Relaxed structures: I4/mcm CuAl2(110) on Pm-3n Nb3Au(111)

7 cells of CuAl2(110) on 3 of Nb3Au(111), with [1-15] along [1-21]; the film is strained by +0.5% and −1.5% in the plane and +0.5% along its normal. The learned potential PET-MAD placed the film on the substrate, for up to three pairs of terminations. DFT then relaxed up to 6 Å on each side of the interface, with the rest of the substrate held and the rest of the film rigid, and the same atoms of each slab alone.

The strained slab of I4/mcm CuAl2(110) alone (84 Al and 42 Cu atoms), relaxed in r2SCAN+rVV10:
126
Lattice="0 12.7456 0 -11.038 -6.3728 0 0 0 24" pbc="T T F"
Al -6.481 -2.263 6.505
Al -3.916 -1.38 6.505
Al -8.646 -0.469 6.505
Al -3.327 1.378 6.505
Al -8.058 2.289 6.505
Al -0.762 2.262 6.505
Al -5.493 3.172 6.505
Al -10.223 4.083 6.505
Al -0.174 5.02 6.505
Al -4.904 5.93 6.505
Al -9.635 6.841 6.505
Al -2.339 6.814 6.505
Al -7.07 7.724 6.505
Al -1.751 9.572 6.505
Al -9.139 -3.187 7.749
Al -1.255 -0.456 7.749
Al -5.986 0.455 7.749
Al -10.716 1.365 7.749
Al -2.832 4.096 7.749
Al -7.562 5.007 7.749
Al -4.409 8.648 7.749
Cu -10.716 -5.008 8.647
Cu -6.774 -3.642 8.648
Cu -7.562 -1.366 8.647
Cu -3.62 -0.001 8.648
Cu -8.351 0.91 8.648
Cu -4.409 2.276 8.647
Cu -9.139 3.186 8.647
Cu -0.466 3.641 8.648
Cu -5.197 4.551 8.648
Cu -9.928 5.462 8.648
Cu -1.255 5.917 8.647
Cu -5.986 6.828 8.647
Cu -2.043 8.193 8.648
Cu -2.832 10.469 8.647
Al -5.197 -1.821 9.352
Al -9.928 -0.911 9.352
Al -2.043 1.82 9.352
Al -6.774 2.731 9.352
Al -3.62 6.373 9.352
Al -8.351 7.283 9.352
Al -0.466 10.014 9.352
Al -10.401 -3.628 10.754
Al -7.873 -2.747 10.755
Al -2.517 -0.896 10.754
Al -7.247 0.014 10.754
Al -4.72 0.894 10.755
Al -9.45 1.805 10.755
Al -4.093 3.656 10.754
Al -1.566 4.536 10.755
Al -8.824 4.566 10.754
Al -6.296 5.447 10.755
Al -11.027 6.357 10.755
Al -0.94 7.297 10.754
Al -5.67 8.208 10.754
Al -3.143 9.088 10.755
Al -5.194 -1.823 12.075
Al -9.925 -0.913 12.075
Al -2.04 1.818 12.075
Al -6.771 2.729 12.075
Al -3.617 6.37 12.075
Al -8.348 7.281 12.075
Al -0.463 10.012 12.075
Cu -10.711 -5.009 12.854
Cu -6.77 -3.643 12.856
Cu -7.558 -1.367 12.854
Cu -3.616 -0.001 12.856
Cu -8.347 0.909 12.856
Cu -4.404 2.275 12.854
Cu -9.134 3.185 12.854
Cu -0.463 3.64 12.856
Cu -5.193 4.551 12.856
Cu -9.924 5.461 12.856
Cu -1.25 5.916 12.854
Cu -5.981 6.827 12.854
Cu -2.039 8.192 12.856
Cu -2.827 10.468 12.854
Al -9.136 -3.188 13.616
Al -1.251 -0.457 13.616
Al -5.982 0.453 13.616
Al -10.713 1.364 13.616
Al -2.828 4.095 13.616
Al -7.559 5.005 13.616
Al -4.405 8.647 13.616
Al -6.482 -2.271 14.95
Al -3.9 -1.375 14.951
Al -8.631 -0.464 14.951
Al -3.328 1.37 14.95
Al -8.059 2.281 14.95
Al -0.747 2.267 14.951
Al -5.477 3.177 14.951
Al -10.208 4.088 14.951
Al -0.175 5.012 14.95
Al -4.905 5.923 14.95
Al -9.636 6.833 14.95
Al -2.324 6.819 14.951
Al -7.054 7.729 14.951
Al -1.752 9.564 14.95
Al -9.136 -3.188 16.342
Al -1.251 -0.457 16.342
Al -5.982 0.453 16.342
Al -10.712 1.364 16.342
Al -2.828 4.095 16.342
Al -7.559 5.005 16.342
Al -4.405 8.647 16.342
Cu -10.711 -5.01 17.061
Cu -6.769 -3.644 17.064
Cu -7.558 -1.368 17.061
Cu -3.615 -0.003 17.064
Cu -8.346 0.908 17.064
Cu -4.404 2.273 17.061
Cu -9.135 3.184 17.061
Cu -0.461 3.639 17.064
Cu -5.192 4.549 17.064
Cu -9.923 5.46 17.064
Cu -1.25 5.915 17.061
Cu -5.981 6.826 17.061
Cu -2.038 8.191 17.064
Cu -2.827 10.467 17.061
Al -5.194 -1.821 17.498
Al -9.925 -0.911 17.498
Al -2.04 1.82 17.498
Al -6.771 2.73 17.498
Al -3.617 6.372 17.498
Al -8.348 7.282 17.498
Al -0.463 10.014 17.498

The interface (84 Al, 24 Au, 42 Cu and 72 Nb atoms), relaxed in r2SCAN+rVV10:
222
Lattice="0 12.7456 0 -11.038 -6.3728 0 0 0 38.4" pbc="T T F"
Nb -8.046 -1.562 7.647
Nb -5.668 0.19 7.647
Nb -4.367 4.811 7.647
Nb -9.348 6.562 7.647
Nb -1.989 6.562 7.647
Nb -0.687 11.184 7.647
Nb -8.368 1.379 7.65
Nb -1.01 1.379 7.65
Nb -4.689 7.751 7.65
Au -7.36 -4.251 8.056
Au -3.681 2.122 8.056
Au -0.001 8.495 8.056
Nb -10.232 -3.768 8.872
Nb -5.515 -2.003 8.873
Nb -10.011 -0.597 8.872
Nb -2.653 -0.597 8.872
Nb -6.553 2.604 8.872
Nb -9.194 4.37 8.873
Nb -1.835 4.37 8.873
Nb -6.332 5.776 8.872
Nb -2.873 8.977 8.872
Au -7.355 -0.001 9.898
Au -11.034 6.372 9.898
Au -3.676 6.372 9.898
Nb -8.296 -2.687 10.347
Nb -4.561 0.535 10.345
Nb -9.223 2.152 10.345
Nb -1.865 2.152 10.345
Nb -4.616 3.686 10.347
Nb -8.24 6.907 10.345
Nb -0.881 6.907 10.345
Nb -5.544 8.525 10.345
Nb -0.937 10.059 10.347
Au -7.361 4.245 11.152
Au -0.002 4.245 11.152
Au -3.682 10.618 11.152
Nb -10.087 -4.737 11.943
Nb -6.418 -1.643 11.945
Nb -9.255 0.003 11.94
Nb -1.896 0.003 11.94
Nb -6.407 1.636 11.943
Nb -10.098 4.73 11.945
Nb -2.739 4.73 11.945
Nb -5.575 6.376 11.94
Nb -2.728 8.009 11.943
Au -7.359 -4.248 12.646
Au -3.679 2.124 12.646
Au 0 8.497 12.646
Nb -9.165 -2.137 13.393
Nb -4.583 -0.523 13.428
Nb -8.296 2.628 13.392
Nb -0.945 2.629 13.387
Nb -5.496 4.232 13.391
Nb -8.28 5.865 13.406
Nb -0.944 5.89 13.399
Nb -4.611 9.044 13.41
Nb -1.836 10.635 13.424
Au -11.036 -6.354 14.107
Au -3.712 6.368 14.136
Au -7.345 -0.015 14.152
Nb -10.129 0.528 14.937
Nb -10.129 3.7 14.947
Nb -9.164 -4.236 14.972
Nb -6.441 -2.685 14.999
Nb -2.798 0.588 15.002
Nb -5.47 2.086 14.98
Nb -2.785 3.686 14.959
Nb -6.46 6.943 14.974
Nb -1.842 8.519 14.95
Au -0.003 4.244 15.536
Au -7.333 4.225 15.559
Au -3.669 -2.111 15.682
Nb -9.182 6.364 16.345
Nb -8.283 -1.617 16.417
Nb -8.323 1.6 16.367
Nb -0.926 1.571 16.408
Nb -4.58 4.738 16.39
Nb -1.833 6.381 16.355
Nb -4.577 7.998 16.381
Nb -0.921 11.222 16.363
Nb -5.519 -0.031 16.45
Au -0.064 8.517 17.197
Au -7.364 -4.244 17.3
Au -3.715 2.148 17.357
Nb -10.171 -3.63 17.845
Nb -6.508 2.659 17.829
Nb -9.07 4.212 17.837
Nb -1.727 4.264 17.795
Nb -6.395 5.781 17.759
Nb -10.223 -0.651 17.861
Nb -2.811 -0.529 17.946
Nb -2.797 9.084 17.942
Nb -5.498 -2.168 17.957
Au -7.457 0.033 18.645
Au -3.666 6.354 18.63
Au -10.912 6.413 18.688
Al -0.834 10.46 19.044
Al -9.421 1.692 19.108
Al -1.663 1.933 19.187
Al -8.34 6.904 19.164
Al -1.197 6.918 19.233
Al -5.452 8.16 19.181
Al -8.231 -2.357 19.309
Al -5.061 0.283 19.391
Al -4.685 2.932 19.834
Al -7.176 4.358 19.922
Al -3.599 10.652 20.028
Al -11.012 -1.911 20.272
Al -2.672 4.526 20.288
Al -9.679 3.944 20.365
Al -10.104 -4.414 20.452
Al -5.031 5.698 20.668
Cu -9.215 -0.21 20.849
Al -7.367 1.674 20.841
Al -2.921 0.517 21.027
Al -6.157 -2.813 21.059
Al -1.472 8.902 21.146
Cu -1.331 2.553 21.737
Cu -7.748 7.996 21.75
Cu -8.573 -2.457 21.825
Cu -9.868 2.016 21.83
Al -9.297 6.117 21.781
Cu -2.954 6.899 21.761
Cu -5.179 1.191 21.893
Cu -0.612 0.276 21.963
Cu -6.002 3.486 21.984
Cu -3.769 9.276 22.032
Cu -4.656 -1.145 22.055
Cu -6.936 5.688 22.124
Cu -11.012 4.285 22.196
Cu -1.746 4.838 22.35
Al -0.338 6.688 22.53
Al -7.066 -0.557 22.554
Al -3.616 3.061 22.677
Al -5.374 7.552 22.681
Al -2.272 11.195 22.745
Al -8.387 3.718 22.811
Al -10.083 -4.167 22.955
Al -7.396 -3.428 24.027
Al -9.44 -1.585 24.029
Al -6.377 1.983 24.044
Al -4.851 -2.59 24.132
Al -4.229 0.191 24.106
Al -8.951 1.108 24.059
Al -1.698 1.108 24.081
Al -5.778 4.756 24.145
Al -3.24 5.631 24.105
Al -7.98 6.596 24.143
Al -2.662 8.324 24.053
Al -0.107 9.171 24.109
Al -10.569 5.656 24.18
Al -0.94 3.771 24.261
Al -10.053 -4.4 25.447
Al -6.899 -0.758 25.447
Al -3.746 2.883 25.447
Al -8.476 3.794 25.447
Al -0.592 6.525 25.447
Al -5.322 7.435 25.447
Al -2.169 11.077 25.447
Cu -8.475 -2.578 26.228
Cu -4.532 -1.212 26.226
Cu -9.263 -0.302 26.226
Cu -0.591 0.153 26.228
Cu -5.322 1.063 26.228
Cu -10.052 1.974 26.228
Cu -1.379 2.429 26.226
Cu -6.109 3.34 26.226
Cu -10.84 4.25 26.226
Cu -2.168 4.705 26.228
Cu -6.899 5.615 26.228
Cu -2.956 6.981 26.226
Cu -7.686 7.892 26.226
Cu -3.745 9.257 26.228
Al -6.111 -3.034 26.988
Al -10.841 -2.123 26.988
Al -2.957 0.608 26.988
Al -7.687 1.518 26.988
Al -4.534 5.16 26.988
Al -9.264 6.07 26.988
Al -1.38 8.802 26.988
Al -8.76 -3.951 28.323
Al -8.188 -1.206 28.323
Al -5.606 -0.31 28.323
Al -10.336 0.601 28.323
Al -0.303 1.525 28.323
Al -5.034 2.436 28.323
Al -9.764 3.346 28.323
Al -2.452 3.332 28.323
Al -7.183 4.242 28.323
Al -1.88 6.077 28.323
Al -6.611 6.988 28.323
Al -4.029 7.884 28.323
Al -3.457 10.629 28.323
Al -0.875 11.525 28.323
Al -6.11 -3.034 29.714
Al -10.841 -2.123 29.714
Al -2.957 0.608 29.714
Al -7.687 1.518 29.714
Al -4.533 5.16 29.714
Al -9.264 6.07 29.714
Al -1.38 8.802 29.714
Cu -8.474 -2.579 30.436
Cu -4.533 -1.213 30.433
Cu -9.263 -0.303 30.433
Cu -0.59 0.152 30.436
Cu -5.321 1.062 30.436
Cu -10.051 1.973 30.436
Cu -1.379 2.428 30.433
Cu -6.109 3.339 30.433
Cu -10.84 4.249 30.433
Cu -2.167 4.704 30.436
Cu -6.897 5.614 30.436
Cu -2.956 6.98 30.433
Cu -7.686 7.891 30.433
Cu -3.744 9.256 30.436
Al -10.053 -4.398 30.87
Al -6.899 -0.756 30.87
Al -3.746 2.885 30.87
Al -8.476 3.796 30.87
Al -0.592 6.527 30.87
Al -5.322 7.437 30.87
Al -2.169 11.079 30.87

The interface (84 Al, 24 Au, 42 Cu and 72 Nb atoms), relaxed in r2SCAN+rVV10:
222
Lattice="0 12.7456 0 -11.038 -6.3728 0 0 0 38.4" pbc="T T F"
Au -3.686 -2.12 7.336
Au -7.366 4.253 7.336
Au -0.007 4.253 7.336
Nb -8.089 -1.587 8.016
Nb -5.633 0.169 8.014
Nb -8.372 1.427 8.017
Nb -1.013 1.427 8.017
Nb -4.41 4.786 8.016
Nb -9.312 6.542 8.014
Nb -1.954 6.542 8.014
Nb -4.692 7.8 8.017
Nb -0.731 11.159 8.016
Au -7.362 -4.251 8.524
Au -3.683 2.122 8.524
Au -0.003 8.495 8.524
Nb -10.19 -3.834 9.35
Nb -6.51 2.538 9.35
Nb -2.831 8.911 9.35
Nb -5.594 -2.005 9.351
Nb -9.979 -0.53 9.35
Nb -2.621 -0.53 9.35
Nb -9.273 4.368 9.351
Nb -1.915 4.368 9.351
Nb -6.3 5.843 9.35
Au -11.036 -6.373 10.281
Au -7.357 0 10.281
Au -3.678 6.373 10.281
Nb -8.29 -2.675 10.784
Nb -4.575 0.534 10.78
Nb -9.216 2.143 10.781
Nb -1.857 2.143 10.781
Nb -4.61 3.698 10.784
Nb -8.255 6.907 10.78
Nb -0.896 6.907 10.78
Nb -5.537 8.516 10.781
Nb -0.931 10.07 10.784
Au -7.361 4.245 11.566
Au -0.002 4.245 11.566
Au -3.681 10.618 11.566
Nb -10.094 -4.743 12.363
Nb -6.418 -1.633 12.364
Nb -9.246 0 12.36
Nb -1.888 0 12.36
Nb -6.415 1.629 12.363
Nb -10.097 4.74 12.364
Nb -2.739 4.74 12.364
Nb -5.567 6.373 12.36
Nb -2.735 8.002 12.363
Au -7.359 -4.248 13.069
Au -3.679 2.124 13.069
Au 0 8.497 13.069
Nb -9.201 -2.151 13.836
Nb -4.628 -0.509 13.847
Nb -8.292 2.61 13.836
Nb -0.923 2.626 13.844
Nb -5.502 4.246 13.829
Nb -8.263 5.828 13.832
Nb -0.904 5.845 13.845
Nb -4.613 9.038 13.833
Nb -1.856 10.615 13.855
Au -3.669 6.378 14.517
Au -7.383 -0.055 14.604
Au -0.001 12.738 14.57
Nb -5.53 2.061 15.316
Nb -10.147 3.674 15.342
Nb -2.772 3.713 15.33
Nb -9.142 -4.297 15.379
Nb -6.521 -2.729 15.406
Nb -10.117 0.522 15.386
Nb -2.744 0.519 15.351
Nb -6.47 6.939 15.385
Nb -1.814 8.489 15.354
Au -3.78 -2.082 16.088
Au -7.308 4.185 16.052
Au 0.001 4.186 16.06
Nb -4.551 4.838 16.755
Nb -9.221 6.304 16.76
Nb -1.814 6.299 16.817
Nb -4.54 7.9 16.761
Nb -1.004 11.14 16.843
Nb -8.328 -1.606 16.933
Nb -5.615 0.018 16.94
Nb -0.913 1.501 16.901
Nb -8.262 1.553 16.891
Au -3.708 2.145 17.502
Au -0.018 8.423 17.64
Au -7.336 8.439 17.768
Nb -9.237 4.13 18.148
Nb -10.069 -3.776 18.246
Nb -2.744 9.058 18.178
Nb -5.606 -2.072 18.347
Nb -6.472 5.753 18.278
Nb -10.257 -0.58 18.364
Nb -2.878 -0.474 18.413
Nb -6.385 2.669 18.419
Nb -1.705 4.05 18.375
Cu -0.065 12.541 18.867
Al -7.552 -0.06 19.035
Al -3.476 6.344 18.999
Cu -4.297 4.129 19.285
Al -5.183 8.245 19.354
Al -8.859 6.482 19.521
Cu -9.028 1.905 19.583
Al -5.074 0.298 19.809
Al -8.231 -2.616 19.892
Al -1.009 1.769 19.913
Al -1.297 10.589 19.893
Cu -3.374 2.037 20.135
Cu -1.207 6.285 20.116
Al -7.638 4.157 20.427
Cu -10.827 -2.275 20.462
Cu -3.928 10.467 20.49
Cu -7.129 7.614 20.625
Cu -2.638 8.293 20.634
Cu -10.058 4.338 20.661
Cu -5.504 5.71 20.73
Cu -7.014 1.512 20.852
Al -0.074 8.38 20.912
Cu -9.702 -4.589 21.07
Cu -6.596 -1.221 21.12
Al -2.321 4.208 21.078
Al -2.662 -0.158 21.241
Al -5.328 3.157 21.226
Al -4.799 7.879 21.823
Al -10.629 -0.417 22.247
Al -7.369 -3.838 22.6
Al -8.594 1.281 22.648
Al -2.143 6.895 22.598
Al -0.453 11.349 22.608
Al -10.011 -2.951 22.739
Al -5.114 -2.232 22.744
Al -5.704 0.564 22.712
Al -0.821 1.38 22.674
Al -3.462 2.203 22.747
Al -6.925 5.992 22.684
Al -2.523 9.684 22.667
Al -8.893 4.178 22.788
Al -4.22 5.166 22.81
Al -7.807 -1.273 23.654
Al -11.008 2.315 23.823
Al -1.582 4.162 23.83
Al -9.417 6.924 23.754
Al -6.254 3.188 23.901
Al -3.085 -0.387 23.952
Al -4.688 7.792 24.359
Cu -8.619 -3.522 24.748
Cu -0.758 6.408 24.667
Cu -10.218 -1.73 24.805
Cu -5.474 -0.855 24.804
Cu -0.698 0.041 24.781
Cu -7.074 0.929 24.789
Cu -2.269 1.873 24.809
Cu -8.637 2.75 24.753
Cu -3.893 3.683 24.816
Cu -10.217 4.584 24.821
Cu -5.54 5.48 24.843
Cu -7.115 7.357 24.78
Cu -2.281 8.247 24.8
Cu -3.849 10.101 24.823
Al -10.993 -4.044 25.576
Al -6.262 -3.133 25.576
Al -9.416 0.508 25.576
Al -4.685 1.419 25.576
Al -7.839 5.06 25.576
Al -3.109 5.971 25.576
Al -1.532 10.523 25.576
Al -8.852 -2.188 26.9
Al -4.121 -1.277 26.9
Al -6.823 -0.431 26.901
Al -2.093 0.479 26.901
Al -7.275 2.364 26.9
Al -9.977 3.21 26.901
Al -2.545 3.275 26.9
Al -5.246 4.121 26.901
Al -0.516 5.031 26.901
Al -10.429 6.006 26.9
Al -5.698 6.916 26.9
Al -8.4 7.763 26.901
Al -0.968 7.827 26.9
Al -3.67 8.673 26.901
Al -10.996 -4.043 28.292
Al -6.265 -3.133 28.292
Al -9.419 0.509 28.292
Al -4.688 1.419 28.292
Al -7.842 5.061 28.292
Al -3.111 5.971 28.292
Al -1.535 10.523 28.292
Cu -8.632 -3.589 29.008
Cu -10.206 -1.768 29.006
Cu -5.476 -0.858 29.006
Cu -0.745 0.052 29.006
Cu -7.055 0.963 29.008
Cu -2.324 1.873 29.008
Cu -8.629 2.784 29.006
Cu -3.899 3.694 29.006
Cu -10.208 4.604 29.008
Cu -5.478 5.515 29.008
Cu -0.747 6.425 29.008
Cu -7.052 7.336 29.006
Cu -2.322 8.246 29.006
Cu -3.901 10.067 29.008
Al -7.843 -1.315 29.895
Al -3.112 -0.404 29.895
Al -10.996 2.327 29.895
Al -6.266 3.237 29.895
Al -1.535 4.147 29.895
Al -9.419 6.879 29.895
Al -4.689 7.789 29.895
Al -9.969 -3.15 31.149
Al -5.239 -2.239 31.149
Al -8.393 1.402 31.149
Al -3.662 2.313 31.149
Al -6.816 5.954 31.149
Al -2.085 6.865 31.149
Al -0.508 11.417 31.149
Al -7.307 -4.029 31.153
Al -10.461 -0.387 31.153
Al -5.73 0.523 31.153
Al -1 1.433 31.153
Al -8.884 4.164 31.153
Al -4.153 5.075 31.153
Al -2.576 9.627 31.153

The strained slab of I4/mcm CuAl2(110) alone (84 Al and 42 Cu atoms), relaxed in r2SCAN+rVV10:
126
Lattice="0 12.7456 0 -11.038 -6.3728 0 0 0 24" pbc="T T F"
Al -6.365 -3.42 6.436
Al -9.518 0.221 6.436
Al -4.788 1.132 6.435
Al -0.057 2.042 6.436
Al -7.942 4.773 6.436
Al -3.211 5.684 6.435
Al -1.634 10.236 6.435
Cu -8.73 -3.876 6.931
Cu -10.307 -2.055 6.925
Cu -5.576 -1.144 6.925
Cu -0.846 -0.234 6.925
Cu -7.153 0.676 6.931
Cu -2.423 1.587 6.93
Cu -8.73 2.497 6.925
Cu -3.999 3.408 6.925
Cu -10.307 4.318 6.93
Cu -5.576 5.228 6.931
Cu -0.846 6.138 6.93
Cu -7.153 7.049 6.925
Cu -2.422 7.96 6.925
Cu -3.999 9.78 6.93
Al -7.941 -1.599 7.654
Al -3.211 -0.689 7.652
Al -6.365 2.953 7.653
Al -1.634 3.863 7.653
Al -9.519 6.594 7.654
Al -4.788 7.505 7.653
Al -0.057 8.415 7.653
Al -10.065 -3.431 9.037
Al -5.333 -2.52 9.036
Al -10.548 -0.678 9.037
Al -5.817 0.232 9.037
Al -8.488 1.121 9.036
Al -1.087 1.143 9.036
Al -3.757 2.032 9.036
Al -8.971 3.874 9.037
Al -4.24 4.785 9.037
Al -6.911 5.673 9.036
Al -2.18 6.583 9.036
Al -7.394 8.426 9.037
Al -2.663 9.336 9.037
Al -0.603 11.135 9.036
Al -7.942 -1.6 10.368
Al -3.211 -0.689 10.367
Al -6.365 2.952 10.368
Al -1.634 3.863 10.367
Al -9.519 6.594 10.368
Al -4.788 7.504 10.367
Al -0.058 8.415 10.367
Cu -8.73 -3.876 11.143
Cu -10.308 -2.056 11.147
Cu -5.577 -1.145 11.146
Cu -0.846 -0.235 11.146
Cu -7.153 0.676 11.143
Cu -2.423 1.587 11.143
Cu -8.731 2.497 11.146
Cu -4 3.407 11.147
Cu -10.307 4.318 11.143
Cu -5.576 5.228 11.143
Cu -0.846 6.139 11.143
Cu -7.154 7.048 11.146
Cu -2.423 7.959 11.146
Cu -4 9.78 11.143
Al -6.365 -3.421 11.922
Al -9.519 0.221 11.922
Al -4.788 1.131 11.922
Al -0.058 2.042 11.922
Al -7.942 4.773 11.922
Al -3.211 5.683 11.922
Al -1.634 10.235 11.922
Al -8.955 -2.476 13.246
Al -4.224 -1.565 13.246
Al -6.926 -0.719 13.246
Al -2.195 0.192 13.246
Al -7.378 2.076 13.246
Al -10.079 2.923 13.246
Al -2.647 2.987 13.246
Al -5.349 3.833 13.246
Al -0.618 4.744 13.246
Al -10.531 5.718 13.246
Al -5.801 6.628 13.246
Al -8.503 7.475 13.246
Al -1.07 7.539 13.246
Al -3.772 8.385 13.246
Al -6.368 -3.421 14.637
Al -9.521 0.221 14.637
Al -4.791 1.131 14.637
Al -0.06 2.042 14.637
Al -7.945 4.773 14.637
Al -3.214 5.683 14.637
Al -1.637 10.235 14.637
Cu -8.734 -3.877 15.354
Cu -10.309 -2.056 15.352
Cu -5.578 -1.146 15.352
Cu -0.848 -0.235 15.352
Cu -7.157 0.675 15.354
Cu -2.427 1.585 15.354
Cu -8.732 2.496 15.352
Cu -4.001 3.406 15.352
Cu -10.311 4.317 15.354
Cu -5.58 5.227 15.354
Cu -0.85 6.137 15.354
Cu -7.155 7.048 15.352
Cu -2.425 7.958 15.352
Cu -4.004 9.779 15.354
Al -7.945 -1.603 16.241
Al -3.215 -0.692 16.241
Al -6.368 2.949 16.241
Al -1.638 3.86 16.241
Al -9.522 6.591 16.241
Al -4.791 7.501 16.241
Al -0.061 8.412 16.241
Al -10.072 -3.437 17.495
Al -5.341 -2.527 17.495
Al -10.563 -0.675 17.499
Al -5.833 0.235 17.499
Al -8.495 1.115 17.495
Al -1.102 1.146 17.499
Al -3.765 2.025 17.495
Al -8.986 3.877 17.499
Al -4.256 4.787 17.499
Al -6.918 5.667 17.495
Al -2.188 6.577 17.495
Al -7.41 8.429 17.499
Al -2.679 9.339 17.499
Al -0.611 11.129 17.495
